Relaxed structures from a DFT study of these cases:
- BCl3 adsorbed on amorphous HfO2 with 6.7 OH per nm²
- the reaction BCl3 → BCl2* + Cl* on amorphous HfO2 with 6.7 OH per nm²
- the reaction O-H* + BCl3 → O-BCl2* + HCl on amorphous HfO2 with 6.7 OH per nm²

They can include metastable forms and reference structures, such as a clean host or a free molecule. Learned potentials proposed many of the starting structures, and made any amorphous part.

A slab (BCl2H13Hf28O63), relaxed in r2SCAN+rVV10 with the first 49 atoms held:
107
Lattice="11.0452 0 0 -0.3012 10.8186 0 0 0 30" pbc="T T F"
H 3.936 6.808 6
O 4.146 7.474 6.655
H 0.503 1.544 7.021
H 2.618 3.776 7.005
O 1.034 0.885 7.479
O 1.971 3.436 7.627
H 6.892 8.544 7.691
O 1.544 9.102 7.87
O 9.528 8.735 8.066
Hf 3.057 7.979 8.209
H 4.377 10.627 8.22
O 2.018 6.307 8.3
O 4.565 9.685 8.312
O 6.901 8.256 8.61
Hf -0.088 9.996 8.558
O 10.165 4.413 8.75
Hf 2.333 1.742 8.914
O 4.261 1.958 8.916
Hf 1.026 4.792 8.981
H 6.879 6.044 8.958
O 9.872 0.572 9.287
O 6.962 5.309 9.578
O 7.57 2.533 9.751
Hf 8.725 8.243 9.782
O 1.72 0.124 9.932
Hf 5.617 9.168 10.042
O 1.548 3.061 10.13
Hf 8.717 4.309 10.109
O 3.958 7.954 10.117
Hf 5.618 2.347 10.356
O 9.403 6.454 10.39
O 10.53 9.066 10.431
O 5.564 0.263 10.567
Hf 8.797 1.012 10.78
O 7.66 9.826 10.836
O 0.983 5.385 10.872
O 5.046 4.194 10.951
O 6.887 7.56 10.973
O 9.74 2.813 11.216
Hf 6.206 5.764 11.69
O 1.466 8.172 11.661
Hf 0.732 10.249 11.7
Hf -0.152 6.857 11.828
Hf 0.517 3.438 11.92
O 7.726 4.499 11.956
O 4.279 2.08 12.061
O 6.846 1.814 12.203
Hf 3.387 7.977 12.179
O 5.192 9.052 12.168
O 9.956 0.174 12.264
O 0.985 1.484 12.344
O 4.179 6.118 12.342
O 2.789 10.187 12.548
Hf 5.157 0.3 12.638
O 10.289 5.041 12.591
Hf 7.388 8.695 12.746
Hf 4.039 3.979 12.805
O 9.407 8.102 12.801
O 2.082 3.944 13.149
O 6.764 6.875 13.465
O 6.707 10.46 13.482
Hf 7.479 3.134 13.593
O 5.799 4.295 13.616
O 0.443 9.91 13.728
O 0.397 6.869 13.911
Hf 10.782 1.067 13.99
O -0.066 3.159 14.21
O 3.009 8.116 14.24
O 8.857 1.741 14.288
O 4.458 0.08 14.535
Hf 10.248 5.154 14.575
O 8.287 4.725 14.806
Hf 10.158 8.609 14.757
Hf 2.245 10.091 14.762
H 5.753 4.946 14.934
O 7.914 8.745 14.863
O 6.529 1.87 15.007
Hf 7.892 0.145 15.146
O 1.556 1.23 15.07
O 3.886 2.845 15.059
Hf 1.868 3.335 15.131
O 3.203 5.231 15.065
Hf 7.472 6.65 15.353
Hf 1.926 6.813 15.369
O 9.606 10.52 15.387
O 9.491 6.837 15.608
O 0.756 5.043 15.823
O 5.853 5.4 15.852
O 0.986 8.636 15.857
Hf 4.887 1.394 16.013
O 6.532 0.04 16.737
O 3.097 10.754 16.699
Hf 4.183 4.767 16.861
O 6.94 7.476 17.147
O 2.422 3.54 17.197
O 2.979 6.568 17.175
H 6.037 10.059 17.248
H 2.79 0.046 17.435
O 5.077 2.875 17.479
H 1.728 4.019 17.663
H 3.107 7.149 17.928
H 5.49 2.984 18.339
B 6.728 7.541 18.424
O 4.815 5.249 18.664
Cl 5.35 8.554 19.056
H 4.689 5.942 19.311
Cl 7.752 6.8 19.662

A slab (BCl3H14Hf28O63), relaxed in r2SCAN+rVV10 with the first 49 atoms held:
109
Lattice="11.0452 0 0 -0.3012 10.8186 0 0 0 30" pbc="T T F"
H 3.936 6.808 6
O 4.146 7.474 6.655
H 0.503 1.544 7.021
H 2.618 3.776 7.006
O 1.034 0.885 7.479
O 1.971 3.436 7.627
H 6.892 8.544 7.691
O 1.544 9.102 7.87
O 9.528 8.735 8.066
Hf 3.057 7.979 8.209
H 4.377 10.627 8.22
O 2.018 6.307 8.3
O 4.565 9.685 8.312
O 6.901 8.256 8.61
Hf -0.088 9.996 8.558
O 10.165 4.413 8.75
Hf 2.333 1.742 8.914
O 4.261 1.958 8.916
Hf 1.026 4.792 8.981
H 6.879 6.044 8.958
O 9.872 0.572 9.287
O 6.962 5.309 9.578
O 7.57 2.533 9.751
Hf 8.725 8.243 9.782
O 1.72 0.124 9.932
Hf 5.617 9.168 10.042
O 1.548 3.061 10.13
Hf 8.717 4.309 10.109
O 3.958 7.954 10.117
Hf 5.618 2.347 10.356
O 9.403 6.454 10.39
O 10.53 9.066 10.431
O 5.564 0.263 10.567
Hf 8.797 1.012 10.78
O 7.66 9.826 10.836
O 0.983 5.385 10.872
O 5.046 4.194 10.951
O 6.887 7.56 10.973
O 9.74 2.813 11.216
Hf 6.206 5.764 11.69
O 1.466 8.172 11.661
Hf 0.732 10.249 11.7
Hf -0.152 6.857 11.828
Hf 0.517 3.438 11.92
O 7.726 4.499 11.956
O 4.279 2.08 12.061
O 6.846 1.814 12.203
Hf 3.387 7.977 12.179
O 5.192 9.052 12.168
O 9.968 0.167 12.254
O 0.989 1.481 12.338
O 4.175 6.118 12.33
Hf 5.17 0.301 12.633
O 10.301 5.042 12.593
O 2.799 10.178 12.554
Hf 4.018 3.995 12.75
O 9.417 8.111 12.795
Hf 7.387 8.669 12.772
O 2.081 3.884 13.162
O 6.798 6.854 13.5
O 6.689 10.447 13.509
Hf 7.475 3.141 13.606
O 5.761 4.269 13.587
O 0.455 9.914 13.733
O 0.41 6.871 13.908
Hf 10.778 1.066 13.979
O 8.845 1.725 14.246
O -0.087 3.153 14.212
O 3.015 8.124 14.253
O 4.418 0.21 14.519
Hf 10.22 5.152 14.578
O 8.272 4.718 14.739
H 5.707 5.029 14.79
Hf 10.146 8.621 14.757
Hf 2.255 10.106 14.751
O 7.945 8.759 14.863
O 3.169 5.245 15
O 1.563 1.24 15.072
O 6.553 1.889 15.073
Hf 1.825 3.329 15.147
Hf 7.904 0.144 15.152
O 3.885 2.927 15.246
Hf 1.889 6.835 15.37
O 9.621 10.543 15.375
Hf 7.474 6.643 15.471
O 9.503 6.847 15.572
O 5.76 5.469 15.725
O 0.744 5.041 15.817
O 0.995 8.64 15.873
Hf 4.914 1.395 16.07
Hf 4.159 4.703 16.685
O 3.134 10.72 16.703
O 6.18 10.785 16.704
O 6.653 7.786 17.028
H 5.923 9.896 16.983
O 2.396 3.568 17.228
O 2.972 6.451 17.197
O 5.185 2.96 17.496
H 2.551 10.749 17.467
H 1.709 4.067 17.685
Cl 8.021 5.18 17.782
H 6.029 3.124 17.935
H 2.918 6.932 18.026
B 7.167 8.235 18.14
Cl 8.822 8.863 18.311
H 6.199 5.34 18.354
O 5.198 5.496 18.466
H 5.153 6.443 18.671
Cl 6.117 8.395 19.602
